Relaxed structures: Ia-3d Gd3Ga5O12(110) on R-3m CsICl2(10-11)

1 cell of Gd3Ga5O12(110) on 4 of CsICl2(10-11), with [1-1-1] along [01-1-1]; the film is strained by +2.4% and +1.2% in the plane and −1.1% along its normal. The learned potential PET-MAD placed the film on the substrate, for up to three pairs of terminations. DFT then relaxed up to 6 Å on each side of the interface, with the rest of the substrate held and the rest of the film rigid, and the same atoms of each slab alone.

The interface (32 Cl, 16 Cs, 50 Ga, 30 Gd, 16 I and 120 O atoms), relaxed in r2SCAN+rVV10:
264
Lattice="-3.7427 -10.2235 0 10.8871 0 0 0 0 56" pbc="T T F"
Cl 1.919 -7.932 6.543
Cl 3.791 -2.82 6.543
I -0.43 -8.617 7.065
I 1.441 -3.505 7.065
Cl -2.801 -9.433 7.862
Cl -0.93 -4.322 7.862
Cs 7.535 -6.327 9.345
Cs 9.406 -1.215 9.345
Cs 1.747 -6.307 9.555
Cs 3.619 -1.195 9.555
Cl 4.573 -8.257 10.647
Cl 6.445 -3.145 10.647
Cl -0.81 -8.147 10.975
Cl 1.061 -3.035 10.975
I 2.704 -9.57 11.823
I 4.575 -4.458 11.823
I -2.738 -9.493 11.964
I -0.867 -4.381 11.964
Cl 2.679 -5.736 12.968
Cl 8.123 -5.736 12.968
Cl 4.551 -0.624 12.968
Cl 9.994 -0.624 12.968
Cs 0 -7.608 14.409
Cs 5.444 -7.608 14.409
Cs 1.871 -2.496 14.409
Cs 7.315 -2.496 14.409
Cl -2.679 -9.48 15.851
Cl 2.764 -9.48 15.851
Cl -0.808 -4.369 15.851
Cl 4.636 -4.369 15.851
I 2.722 -5.706 16.88
I 8.165 -5.706 16.88
I 4.593 -0.594 16.88
I 10.037 -0.594 16.88
Cl 0.808 -7.043 17.91
Cl 6.251 -7.043 17.91
Cl 2.679 -1.932 17.91
Cl 8.123 -1.932 17.91
Cs -1.871 -8.916 19.351
Cs 3.572 -8.916 19.351
Cs 0 -3.804 19.351
Cs 5.444 -3.804 19.351
Cl 2.764 -5.676 20.792
Cl 8.208 -5.676 20.792
Cl 4.636 -0.565 20.792
Cl 10.079 -0.565 20.792
I 8.159 -1.922 21.795
I 0.885 -6.955 21.926
I 6.332 -7.038 21.902
I 2.767 -1.931 21.86
Cl 6.282 -3.251 22.828
Cl 0.901 -3.32 22.926
Cl 4.473 -8.378 23.002
Cl -1.082 -8.221 23.069
Cs 0.046 -0.225 24.098
Cs 1.596 -10.193 24.301
Cs 9.036 -4.992 24.327
Cs 3.89 -5.044 24.362
Cl 8.15 -1.44 25.539
Cl 1.883 -7.078 25.926
Cl 3.626 -2.215 25.976
I -1.36 -8.63 26.409
Cl 6.742 -5.622 26.807
O 1.672 -10.057 27.487
I 9.693 -2.99 27.594
Ga 2.016 -8.267 27.823
Gd 7.478 -0.484 27.999
O -1.129 -9.315 28.245
O 3.832 -8.524 28.161
O 1.749 -1.702 28.538
Gd 3.932 -1.302 28.574
Ga 7.419 -6.454 28.803
O 5.164 -3.39 28.777
O 6.561 -8.041 28.9
Gd -3.237 -10.122 29.004
O 1.067 -7.491 29.13
Ga 4.133 -4.802 29.06
O -1.702 -6.666 29.23
O 2.368 -4.669 29.197
O -0.345 -3.785 29.162
O 9.086 -0.071 29.572
O 6.279 -1.296 29.695
Ga 4.869 -8.255 29.778
Ga -0.588 -8.138 29.849
Ga 1.388 -3.082 29.811
O 4.443 -6.304 30.041
O 7.122 -5.062 30.048
Ga 6.582 -3.187 30.062
O 0.249 -9.944 30.435
O -2.213 -9.029 30.708
O 3.027 -2.416 30.705
O 0.359 -1.411 30.716
Gd 2.082 -6.317 30.827
Gd -1.465 -5.088 30.838
Ga 2.022 -10.157 30.902
O 3.178 -8.68 30.864
O 8.345 -2.813 30.854
Ga 9.431 -1.286 30.938
O 0.776 -4.331 31.338
O -0.114 -7.04 31.411
O 5.752 -8.109 31.615
O 5.763 -3.407 31.739
Ga 7.565 -8.287 32.016
Gd 2.237 -0.623 31.995
Gd 5.775 -5.777 32.066
Ga 3.948 -3.208 32.074
O 7.983 -6.519 32.395
O 3.55 -4.975 32.402
O 9.04 -0.697 32.643
O 6.159 -0.544 32.608
Gd 3.901 -8.927 33.055
Ga 0.337 -7.644 33.095
O 2.141 -7.193 33.091
O -1.478 -4.266 33.096
Ga 0.34 -3.813 33.062
Gd 7.644 -2.543 33.113
O -2.955 -9.538 33.335
O 3.612 -1.929 33.339
O -0.094 -9.435 33.44
O 0.753 -2.032 33.436
O 4.724 -6.845 33.919
O 6.822 -4.624 33.919
Ga 3.05 -5.734 34.154
Ga 8.495 -5.734 34.152
Ga 4.922 -0.622 34.153
Ga 10.366 -0.623 34.153
O -0.719 -6.844 34.388
O 1.377 -4.623 34.387
O 5.35 -9.437 34.867
O 6.196 -2.033 34.866
O 2.49 -9.539 34.969
O 9.055 -1.929 34.969
Gd -1.522 -8.93 35.227
Ga 5.771 -7.658 35.218
O 7.584 -7.196 35.193
O 3.962 -4.272 35.191
Ga 5.774 -3.811 35.218
Gd 2.178 -2.538 35.228
O 3.621 -0.674 35.68
O 0.78 -0.57 35.678
O 2.517 -6.513 35.911
O 9.026 -4.955 35.912
Ga 2.107 -8.29 36.303
Gd 0.329 -5.734 36.306
Ga 9.435 -3.178 36.302
Gd 7.645 -0.621 36.308
O 0.291 -8.091 36.694
O 0.364 -3.376 36.696
O 5.365 -7.112 36.939
O 6.179 -4.356 36.938
Ga -3.351 -10.196 37.391
O -2.297 -8.656 37.428
Gd 7.574 -6.372 37.39
Gd 3.968 -5.092 37.39
O 2.952 -2.812 37.426
Ga 4.007 -1.271 37.391
O 3.161 -9.047 37.637
O 8.381 -2.419 37.636
O 5.728 -9.952 37.746
O 5.816 -1.517 37.749
O -1.112 -6.348 38.221
O 1.768 -5.121 38.22
Ga -0.607 -8.289 38.461
Ga 4.836 -8.289 38.46
Ga 1.263 -3.178 38.462
Ga 6.708 -3.178 38.461
O 0.758 -1.234 38.701
O 3.641 -0.009 38.702
O 3.944 -6.627 39.172
O 7.6 -4.84 39.174
O 6.51 -7.532 39.287
O 5.035 -3.936 39.285
Gd 2.098 -10.205 39.532
O 1.081 -7.922 39.496
Ga 2.136 -6.382 39.532
Ga -1.479 -5.084 39.53
O -0.425 -3.542 39.495
Gd 9.445 -1.26 39.533
O 4.31 -9.468 39.983
O 7.235 -1.999 39.984
O -1.506 -8.489 40.228
O 2.163 -2.98 40.227
Ga 7.566 -8.289 40.62
Gd 5.771 -5.735 40.614
Ga 3.979 -3.177 40.618
Gd 2.199 -0.623 40.617
O 7.157 -10.067 41.012
O 4.388 -1.401 41.012
O 1.75 -5.786 41.245
O -1.093 -5.68 41.242
O 2.091 -9.384 41.729
Ga 3.904 -8.923 41.703
Gd 0.306 -7.65 41.694
Gd 0.349 -3.818 41.696
Ga 7.641 -2.545 41.704
O 9.453 -2.083 41.73
O 7.184 -7.041 41.955
O 4.36 -4.426 41.952
O 4.325 -7.144 42.052
O 7.221 -4.323 42.057
O -0.493 -9.735 42.536
O 1.152 -1.734 42.535
Ga 3.051 -5.735 42.769
Ga 8.494 -5.734 42.77
Ga 4.923 -0.622 42.769
Ga 10.364 -0.622 42.77
O 4.949 -9.735 43.004
O 6.596 -1.732 43.004
O -1.118 -7.144 43.483
O 1.778 -4.325 43.483
O 1.74 -7.041 43.585
O -1.083 -4.427 43.585
O -3.339 -9.357 43.84
Gd 5.772 -7.63 43.82
O 4.001 -2.097 43.828
Ga -1.506 -8.923 43.856
Gd 5.801 -3.835 43.871
Ga 2.176 -2.544 43.868
O 4.365 -5.679 44.245
O 7.18 -5.807 44.29
O 1.658 -10.086 44.495
O 9.844 -1.379 44.544
Gd 7.631 -0.65 44.819
Ga 2.06 -8.316 44.878
Gd 0.332 -5.74 44.911
Ga 9.399 -3.163 44.87
O 3.875 -8.571 45.209
O 7.603 -2.951 45.305
O -1.052 -9.498 45.546
O 1.792 -1.973 45.598
Gd -3.303 -10.049 46.034
Ga 3.949 -5.147 45.966
O 4.997 -3.584 46.047
Gd 4.068 -1.287 45.968
O 6.451 -7.878 46.066
Ga 7.533 -6.321 46.059
O 1.067 -7.574 46.23
O -0.405 -3.891 46.16
O -1.511 -6.578 46.256
O 2.148 -4.857 46.297
O 6.327 -1.122 46.701
O 5.344 -10.142 46.904
Ga 4.635 -8.232 46.924
Ga -0.625 -8.126 47.125
Ga 1.309 -3.227 47.059
O 4.17 -6.464 47.19
Ga 6.793 -3.217 47.203
O 7.374 -5.032 47.325
O -2.158 -9.126 47.814
O 0.401 -10.012 47.945
Ga 2.22 -10.032 47.886
O 2.97 -2.361 47.92
O 0.39 -1.387 47.89
Ga 9.453 -1.408 47.861
Gd -1.262 -5.021 47.998
O 3.24 -8.643 48.244
Gd 2.031 -6.197 48.242
O 8.521 -2.842 48.156
O -0.143 -6.938 48.524
O 0.709 -4.292 48.459
O 5.755 -2.861 48.726
Ga 4.173 -3.616 48.778
Gd 2.248 -0.54 48.835
O 3.315 -4.948 49.463

The slab of R-3m CsICl2(10-11) alone (32 Cl, 16 Cs and 16 I atoms), relaxed in r2SCAN+rVV10:
64
Lattice="-3.7427 -10.2235 0 10.8871 0 0 0 0 33.6" pbc="T T F"
Cl 1.919 -7.932 6.824
Cl 3.791 -2.82 6.824
I -0.43 -8.617 7.346
I 1.441 -3.505 7.346
Cl -2.801 -9.433 8.143
Cl -0.93 -4.322 8.143
Cs 7.535 -6.327 9.626
Cs 9.406 -1.215 9.626
Cs 1.747 -6.307 9.835
Cs 3.619 -1.195 9.835
Cl 4.573 -8.257 10.928
Cl 6.445 -3.145 10.928
Cl -0.81 -8.147 11.256
Cl 1.061 -3.035 11.256
I 2.704 -9.57 12.104
I 4.575 -4.458 12.104
I -2.738 -9.493 12.245
I -0.867 -4.381 12.245
Cl 2.679 -5.736 13.249
Cl 8.123 -5.736 13.249
Cl 4.551 -0.624 13.249
Cl 9.994 -0.624 13.249
Cs 0 -7.608 14.69
Cs 5.444 -7.608 14.69
Cs 1.871 -2.496 14.69
Cs 7.315 -2.496 14.69
Cl -2.679 -9.48 16.131
Cl 2.764 -9.48 16.131
Cl -0.808 -4.369 16.131
Cl 4.636 -4.369 16.131
I 2.722 -5.706 17.161
I 8.165 -5.706 17.161
I 4.593 -0.594 17.161
I 10.037 -0.594 17.161
Cl 0.808 -7.043 18.19
Cl 6.251 -7.043 18.19
Cl 2.679 -1.932 18.19
Cl 8.123 -1.932 18.19
Cs -1.871 -8.916 19.632
Cs 3.572 -8.916 19.632
Cs 0 -3.804 19.632
Cs 5.444 -3.804 19.632
Cl 2.764 -5.676 21.073
Cl 8.208 -5.676 21.073
Cl 4.636 -0.565 21.073
Cl 10.079 -0.565 21.073
I 0.847 -7.032 22.109
I 2.714 -1.916 22.106
I 6.304 -7.003 22.153
I 8.171 -1.885 22.15
Cl -1.08 -8.374 23.066
Cl 0.787 -3.258 23.063
Cl 4.409 -8.341 23.224
Cl 6.272 -3.22 23.219
Cs -3.707 -10.136 24.543
Cs -1.839 -5.025 24.523
Cs 3.51 -5.163 24.557
Cs 5.371 -0.057 24.579
Cl 2.488 -7.682 26.65
Cl -2.645 -7.575 26.602
Cl -0.792 -2.464 26.603
I -0.073 -7.61 26.721
Cl 4.343 -2.575 26.663
I 1.78 -2.508 26.727

The strained slab of Ia-3d Gd3Ga5O12(110) alone (50 Ga, 30 Gd and 120 O atoms), relaxed in r2SCAN+rVV10:
200
Lattice="-3.7427 -10.2235 0 10.8871 0 0 0 0 35.84" pbc="T T F"
O 1.752 -10.217 6.88
Gd 7.546 -0.667 7.549
O 3.82 -8.696 7.61
Ga 1.987 -8.574 7.569
O 1.766 -1.736 7.803
O -1.017 -9.373 7.889
O 5.181 -3.437 8.149
O 6.495 -8.01 8.206
Gd 3.836 -1.098 8.187
Gd -3.061 -10.053 8.397
O 1.096 -7.423 8.512
Ga 4.035 -4.746 8.551
O 2.267 -4.613 8.643
Ga 7.496 -6.634 8.667
O -1.621 -6.533 8.665
O 9.159 -0.194 8.919
O -0.591 -3.127 9.045
Ga 4.858 -8.282 9.237
Ga -0.607 -8.117 9.246
Ga 1.294 -2.975 9.183
O 6.261 -1.302 9.154
O 4.367 -6.312 9.435
O 7.049 -5.113 9.541
Ga 6.484 -3.22 9.553
O 0.346 -9.96 10.044
O 3.012 -2.392 10.114
O -2.223 -8.862 10.178
Gd -1.376 -4.876 10.244
Ga 9.635 -1.557 10.197
O 0.575 -1.158 10.182
O 3.222 -8.736 10.29
Gd 2.07 -6.263 10.335
Ga 2.094 -10.217 10.449
O 8.157 -2.827 10.355
O -0.069 -7.056 10.828
O 0.84 -4.38 10.868
O 5.765 -8.075 11.009
O 5.669 -3.426 11.198
Ga 7.562 -8.279 11.529
Ga 3.862 -3.21 11.519
Gd 2.284 -0.558 11.482
Gd 5.778 -5.744 11.58
O 7.953 -6.514 11.897
O 3.53 -4.989 11.863
O 9.169 -0.802 11.98
O 6.249 -0.565 12.129
Gd 3.965 -8.952 12.505
Ga 0.348 -7.647 12.53
O 2.172 -7.228 12.547
O -1.458 -4.255 12.541
Ga 0.363 -3.817 12.551
Gd 7.698 -2.516 12.577
O -2.93 -9.545 12.802
O 3.636 -1.936 12.805
O -0.07 -9.442 12.906
O 0.778 -2.039 12.902
O 4.749 -6.852 13.385
O 6.846 -4.63 13.386
Ga 3.074 -5.741 13.62
Ga 8.52 -5.741 13.618
Ga 4.946 -0.629 13.62
Ga 10.391 -0.63 13.619
O -0.694 -6.851 13.854
O 1.401 -4.63 13.854
O 5.375 -9.443 14.333
O 6.221 -2.039 14.332
O 2.514 -9.546 14.435
O 9.08 -1.936 14.435
Gd -1.497 -8.936 14.694
Ga 5.795 -7.665 14.684
O 7.608 -7.202 14.659
O 3.986 -4.279 14.657
Ga 5.799 -3.818 14.684
Gd 2.203 -2.545 14.694
O 3.645 -0.68 15.146
O 0.804 -0.577 15.144
O 2.542 -6.519 15.377
O 9.051 -4.962 15.378
Ga 2.132 -8.296 15.769
Gd 0.353 -5.741 15.772
Ga 9.46 -3.185 15.769
Gd 7.669 -0.628 15.774
O 0.316 -8.098 16.16
O 0.388 -3.383 16.162
O 5.389 -7.119 16.405
O 6.203 -4.363 16.405
Ga -3.326 -10.203 16.857
O -2.273 -8.662 16.894
Gd 7.599 -6.379 16.856
Gd 3.993 -5.099 16.856
O 2.976 -2.818 16.892
Ga 4.031 -1.278 16.857
O 3.185 -9.054 17.103
O 8.406 -2.426 17.102
O 5.752 -9.959 17.212
O 5.84 -1.524 17.216
O -1.088 -6.354 17.687
O 1.792 -5.128 17.686
Ga -0.583 -8.296 17.927
Ga 4.861 -8.296 17.926
Ga 1.287 -3.185 17.928
Ga 6.732 -3.184 17.927
O 0.783 -1.241 18.168
O 3.666 -0.015 18.168
O 3.968 -6.634 18.638
O 7.624 -4.847 18.64
O 6.534 -7.539 18.753
O 5.059 -3.943 18.752
Gd 2.122 -10.212 18.998
O 1.106 -7.929 18.962
Ga 2.16 -6.388 18.998
Ga -1.455 -5.09 18.996
O -0.401 -3.549 18.961
Gd 9.47 -1.267 18.999
O 4.335 -9.475 19.449
O 7.26 -2.006 19.45
O -1.482 -8.495 19.694
O 2.187 -2.987 19.693
Ga 7.59 -8.296 20.086
Gd 5.796 -5.741 20.08
Ga 4.003 -3.184 20.084
Gd 2.224 -0.63 20.083
O 7.181 -10.074 20.478
O 4.412 -1.408 20.478
O 1.774 -5.792 20.711
O -1.069 -5.687 20.709
O 2.115 -9.391 21.195
Ga 3.928 -8.93 21.17
Gd 0.331 -7.656 21.16
Gd 0.374 -3.824 21.162
Ga 7.665 -2.552 21.17
O 9.478 -2.09 21.196
O 7.209 -7.048 21.421
O 4.385 -4.433 21.418
O 4.35 -7.151 21.518
O 7.245 -4.33 21.523
O -0.469 -9.742 22.002
O 1.177 -1.74 22.001
Ga 3.076 -5.742 22.235
Ga 8.519 -5.741 22.236
Ga 4.947 -0.629 22.235
Ga 10.389 -0.629 22.236
O 4.973 -9.741 22.47
O 6.62 -1.739 22.471
O -1.094 -7.151 22.949
O 1.802 -4.332 22.949
O 1.765 -7.048 23.051
O -1.058 -4.434 23.051
O -3.315 -9.364 23.306
Ga -1.481 -8.93 23.322
Gd 5.797 -7.637 23.286
Gd 5.826 -3.842 23.337
Ga 2.201 -2.551 23.334
O 4.026 -2.104 23.294
O 4.39 -5.686 23.711
O 7.205 -5.814 23.756
O 1.683 -10.092 23.961
O 9.869 -1.386 24.01
Ga 2.084 -8.323 24.344
Ga 9.424 -3.17 24.336
Gd 7.656 -0.657 24.285
Gd 0.356 -5.746 24.377
O 3.899 -8.578 24.675
O 7.628 -2.958 24.771
O -1.028 -9.505 25.012
O 1.816 -1.98 25.064
Ga 3.973 -5.154 25.432
Gd 4.092 -1.294 25.434
Gd -3.279 -10.056 25.5
O 6.476 -7.885 25.532
Ga 7.558 -6.328 25.525
O 5.022 -3.591 25.513
O -0.38 -3.898 25.626
O 1.091 -7.581 25.696
O -1.487 -6.585 25.722
O 2.173 -4.864 25.763
O 6.352 -1.129 26.167
O 5.368 -10.148 26.37
Ga 4.659 -8.238 26.39
Ga 1.333 -3.233 26.525
Ga -0.601 -8.133 26.591
O 4.195 -6.471 26.656
Ga 6.817 -3.224 26.669
O 7.398 -5.039 26.791
O -2.134 -9.132 27.28
Ga 9.477 -1.415 27.327
O 0.426 -10.019 27.411
Ga 2.244 -10.039 27.352
O 2.995 -2.368 27.386
O 0.415 -1.394 27.356
Gd -1.237 -5.028 27.464
O 8.546 -2.849 27.622
O 3.265 -8.649 27.71
Gd 2.056 -6.204 27.709
O 0.734 -4.299 27.925
O -0.119 -6.945 27.99
Ga 4.198 -3.623 28.245
O 5.779 -2.868 28.192
Gd 2.272 -0.546 28.302
O 3.34 -4.955 28.929

The interface (32 Cl, 16 Cs, 50 Ga, 30 Gd, 16 I and 120 O atoms), relaxed in r2SCAN+rVV10:
264
Lattice="-3.7427 -10.2235 0 10.8871 0 0 0 0 57.6" pbc="T T F"
Cl 1.591 -7.515 7.13
Cl 3.462 -2.404 7.13
I -0.613 -8.446 7.825
I 1.258 -3.334 7.825
Cl -2.867 -9.463 8.764
Cl -0.996 -4.351 8.764
Cs 7.532 -6.366 10.247
Cs 9.403 -1.254 10.247
Cs 1.726 -6.249 10.295
Cs 3.598 -1.137 10.295
Cl 4.546 -8.268 11.394
Cl 6.417 -3.156 11.394
Cl -0.788 -8.157 11.799
Cl 1.083 -3.046 11.799
I 2.691 -9.572 12.601
I 4.562 -4.461 12.601
I -2.724 -9.496 12.784
I -0.853 -4.384 12.784
Cl 2.679 -5.736 13.776
Cl 8.123 -5.736 13.776
Cl 4.551 -0.624 13.776
Cl 9.994 -0.624 13.776
Cs 0 -7.608 15.217
Cs 5.444 -7.608 15.217
Cs 1.871 -2.496 15.217
Cs 7.315 -2.496 15.217
Cl -2.679 -9.48 16.658
Cl 2.764 -9.48 16.658
Cl -0.808 -4.369 16.658
Cl 4.636 -4.369 16.658
I 2.722 -5.706 17.688
I 8.165 -5.706 17.688
I 4.593 -0.594 17.688
I 10.037 -0.594 17.688
Cl 0.808 -7.043 18.717
Cl 6.251 -7.043 18.717
Cl 2.679 -1.932 18.717
Cl 8.123 -1.932 18.717
Cs -1.871 -8.916 20.159
Cs 3.572 -8.916 20.159
Cs 0 -3.804 20.159
Cs 5.444 -3.804 20.159
Cl 2.764 -5.676 21.6
Cl 8.208 -5.676 21.6
Cl 4.636 -0.565 21.6
Cl 10.079 -0.565 21.6
I 0.85 -7.037 22.614
I 6.309 -7.03 22.685
I 2.75 -1.91 22.689
I 8.133 -1.831 22.691
Cl -1.073 -8.412 23.55
Cl 4.419 -8.413 23.749
Cl 0.849 -3.273 23.724
Cl 6.194 -3.102 23.815
Cs 8.927 -4.902 24.842
Cs 10.798 -0.087 25.227
Cs 1.638 -10.098 25.27
Cs 3.652 -5.431 25.309
Cl 6.785 -7.361 26.819
Cl 1.056 -7.175 26.831
I -1.401 -7.541 27.102
Cl 4.174 -2.385 27.172
Cl -0.979 -3.028 27.616
I 1.492 -2.633 27.562
O 3.849 -6.499 28.27
Ga 5.533 -6.879 28.898
O 6.004 -5.108 29.146
Gd 3.943 -4.367 29.165
O 3.597 -9.453 29.331
O 0.823 -9.415 29.305
Gd 2.19 -7.695 29.67
O 0.421 -5.647 29.685
O 7.487 -2.81 29.741
Gd 5.987 -0.906 29.92
O 6.118 -8.069 30.051
Ga -1.19 -6.265 30.119
Ga 9.176 -2.382 30.076
O -1.696 -7.971 30.23
O 9.821 -0.718 30.154
O 4.915 -3.029 30.558
O 2.466 -0.939 30.56
Ga 4.916 -9.451 30.737
Ga -0.476 -9.449 30.747
O 2.799 -5.441 30.681
Ga 6.686 -4.263 30.788
O 8.357 -5.395 30.996
Ga 1.105 -4.503 31.069
O -0.468 -3.287 31.053
O 3.547 -7.986 31.541
O 0.681 -8.027 31.628
O 4.698 -0.502 31.703
O 7.401 -0.494 31.683
O 5.684 -5.664 31.833
Ga 3.737 -2.108 31.76
Gd 0.539 -1.078 31.777
Gd 7.559 -7.584 31.862
O 2.061 -3.073 31.871
Ga 3.916 -6.257 31.965
O 6.113 -9.345 32.349
O -1.946 -9.405 32.401
O 7.172 -3.494 32.556
O 0.613 -5.18 32.722
Gd 2.147 -9.349 33.005
Ga 0.199 -6.953 33.042
Ga 7.603 -1.729 33.036
Gd -1.527 -4.282 33.096
O -1.587 -6.66 33.389
O 9.395 -1.969 33.416
O 4.28 -2.801 33.526
O 3.502 -5.651 33.642
Gd 5.726 -4.894 34.032
Ga -1.577 -10.045 34.079
Ga 5.709 -8.745 34.051
O 6.726 -7.174 34.081
Gd 2.163 -3.607 34.099
O 1.131 -1.383 34.067
O 1.318 -7.612 34.328
O 6.545 -0.939 34.325
O 3.882 -8.512 34.43
O 3.981 -0.038 34.426
O 7.971 -4.877 34.909
O -0.109 -3.672 34.909
Ga -2.449 -6.832 35.144
Ga 2.995 -6.831 35.143
Ga -0.577 -1.718 35.142
Ga 4.866 -1.718 35.143
O 6.101 -9.99 35.378
O -1.98 -8.785 35.377
O 2.109 -5.15 35.856
O 5.753 -3.399 35.857
O 4.673 -6.05 35.959
O 3.189 -2.5 35.959
Gd 3.866 -10.026 36.217
Gd 0.253 -8.749 36.218
O -0.763 -6.478 36.181
Ga 0.294 -4.935 36.208
Ga 7.567 -3.615 36.208
O 8.625 -2.072 36.183
O 2.5 -8.035 36.669
O 5.363 -0.515 36.668
O 7.524 -7.064 36.901
O 0.337 -1.487 36.902
Gd -3.384 -9.387 37.296
Ga 5.715 -6.838 37.292
Gd 3.932 -4.274 37.298
Ga 2.147 -1.714 37.292
O -1.157 -10.165 37.686
O 5.276 -8.612 37.684
O -0.079 -4.367 37.928
O 7.94 -4.184 37.929
O 0.262 -7.929 38.416
Ga 2.071 -7.467 38.381
Gd -1.53 -6.19 38.38
Gd 9.395 -2.364 38.38
Ga 5.791 -1.085 38.38
O 7.6 -0.625 38.418
O 5.365 -5.589 38.627
O 2.497 -2.965 38.626
O 2.462 -5.684 38.739
O 5.398 -2.867 38.736
O -2.314 -8.246 39.21
O 10.174 -0.306 39.211
Ga -0.662 -9.389 39.452
Ga 4.782 -9.388 39.45
Ga 1.21 -4.276 39.451
Ga 6.653 -4.276 39.45
O 3.131 -8.245 39.692
O 4.732 -0.307 39.691
O 7.907 -5.685 40.162
O -0.045 -2.867 40.164
O -0.078 -5.587 40.275
O 7.94 -2.965 40.277
O 5.707 -7.928 40.486
Ga 7.516 -7.468 40.522
Gd 3.912 -6.189 40.522
Gd 3.951 -2.364 40.523
Ga 0.348 -1.085 40.52
O 2.158 -0.625 40.485
O 5.365 -4.365 40.973
O 2.498 -4.186 40.973
O 4.286 -10.163 41.218
O -0.167 -8.612 41.217
Gd 2.059 -9.387 41.607
Ga 0.272 -6.838 41.608
Gd -1.514 -4.276 41.604
Ga 7.591 -1.713 41.61
O 2.08 -7.065 42.002
O 5.781 -1.486 42.002
O 7.943 -8.035 42.235
O -0.08 -0.517 42.232
Gd -1.577 -10.027 42.686
Gd 5.697 -8.75 42.684
O 4.681 -6.478 42.719
Ga 5.738 -4.934 42.693
Ga 2.124 -3.617 42.693
O 3.181 -2.074 42.72
O -0.77 -6.051 42.942
O 8.633 -2.501 42.945
O 7.553 -5.149 43.042
O 0.31 -3.4 43.047
O 0.656 -9.989 43.525
O 3.463 -8.784 43.526
Ga -2.449 -6.83 43.759
Ga 2.996 -6.83 43.758
Ga -0.577 -1.719 43.76
Ga 4.866 -1.72 43.76
O 2.529 -4.878 43.994
O 5.335 -3.673 43.993
O -1.562 -8.511 44.473
O 9.424 -0.038 44.472
O 6.761 -7.612 44.575
O 1.1 -0.938 44.575
Ga 3.878 -10.014 44.846
O 1.294 -7.189 44.818
Gd 7.594 -3.623 44.81
O 6.583 -1.363 44.83
Ga 0.247 -8.749 44.858
Gd 0.28 -4.901 44.861
O -1.945 -5.615 45.235
O 9.79 -2.928 45.28
O 3.874 -6.643 45.485
O 3.977 -1.949 45.534
Gd 3.901 -4.277 45.809
Gd -3.388 -9.382 45.901
Ga 5.674 -6.874 45.867
Ga 2.148 -1.753 45.86
O 6.058 -5.082 46.199
O 1.73 -3.513 46.295
O 3.493 -9.39 46.536
O 0.651 -9.306 46.588
Gd 2.077 -7.404 46.958
Ga -1.588 -6.189 46.956
O 0.24 -5.742 47.037
Ga 9.429 -2.42 47.049
Gd 5.945 -1.091 47.024
O 7.594 -2.901 47.056
O 6.029 -8.061 47.219
O 9.821 -0.602 47.246
O 1.837 -0.486 47.15
O -1.935 -7.98 47.287
O 3.009 -5.339 47.691
Ga 6.638 -4.485 47.914
O 5.088 -3.163 47.893
Ga -0.692 -9.329 48.049
Ga 4.928 -9.461 48.115
O 8.138 -5.529 48.18
Ga 1.202 -4.182 48.193
O -0.303 -3.013 48.315
O 7.206 -0.333 48.804
O 0.691 -8.066 48.91
O 3.511 -7.848 48.935
Ga 4.117 -6.134 48.876
Ga 3.815 -2.306 48.851
O 4.462 -0.6 48.88
Gd 0.482 -0.902 48.988
O 2.148 -2.688 49.146
Gd 7.653 -7.629 49.232
O 5.773 -5.653 49.233
O -1.899 -9.526 49.448
O 6.21 -9.416 49.514
O 1.179 -5.279 49.715
Gd 2.154 -9.371 49.825
Ga -0.074 -6.505 49.768
O -1.619 -6.853 50.453

The slab of R-3m CsICl2(10-11) alone (32 Cl, 16 Cs and 16 I atoms), relaxed in r2SCAN+rVV10:
64
Lattice="-3.7427 -10.2235 0 10.8871 0 0 0 0 33.6" pbc="T T F"
Cl 1.591 -7.515 6.707
Cl 3.462 -2.404 6.707
I -0.613 -8.446 7.402
I 1.258 -3.334 7.402
Cl -2.867 -9.463 8.341
Cl -0.996 -4.351 8.341
Cs 7.532 -6.366 9.824
Cs 9.403 -1.254 9.824
Cs 1.726 -6.249 9.872
Cs 3.598 -1.137 9.872
Cl 4.546 -8.268 10.971
Cl 6.417 -3.156 10.971
Cl -0.788 -8.157 11.375
Cl 1.083 -3.046 11.375
I 2.691 -9.572 12.177
I 4.562 -4.461 12.177
I -2.724 -9.496 12.361
I -0.853 -4.384 12.361
Cl 2.679 -5.736 13.353
Cl 8.123 -5.736 13.353
Cl 4.551 -0.624 13.353
Cl 9.994 -0.624 13.353
Cs 0 -7.608 14.794
Cs 5.444 -7.608 14.794
Cs 1.871 -2.496 14.794
Cs 7.315 -2.496 14.794
Cl -2.679 -9.48 16.235
Cl 2.764 -9.48 16.235
Cl -0.808 -4.369 16.235
Cl 4.636 -4.369 16.235
I 2.722 -5.706 17.265
I 8.165 -5.706 17.265
I 4.593 -0.594 17.265
I 10.037 -0.594 17.265
Cl 0.808 -7.043 18.294
Cl 6.251 -7.043 18.294
Cl 2.679 -1.932 18.294
Cl 8.123 -1.932 18.294
Cs -1.871 -8.916 19.735
Cs 3.572 -8.916 19.735
Cs 0 -3.804 19.735
Cs 5.444 -3.804 19.735
Cl 2.764 -5.676 21.177
Cl 8.208 -5.676 21.177
Cl 4.636 -0.565 21.177
Cl 10.079 -0.565 21.177
I 0.841 -7.027 22.209
I 2.718 -1.92 22.213
I 6.299 -6.992 22.261
I 8.173 -1.887 22.261
Cl -1.088 -8.368 23.165
Cl 0.791 -3.263 23.17
Cl 4.402 -8.321 23.337
Cl 6.28 -3.218 23.338
Cs 7.169 -10.152 24.622
Cs 3.493 -5.155 24.695
Cs 9.041 -5.028 24.659
Cs 5.38 -0.027 24.654
Cl -2.688 -7.596 26.707
Cl -0.789 -2.467 26.724
Cl 4.348 -2.533 26.747
Cl 2.443 -7.671 26.774
I -0.119 -7.628 26.838
I 1.784 -2.484 26.834
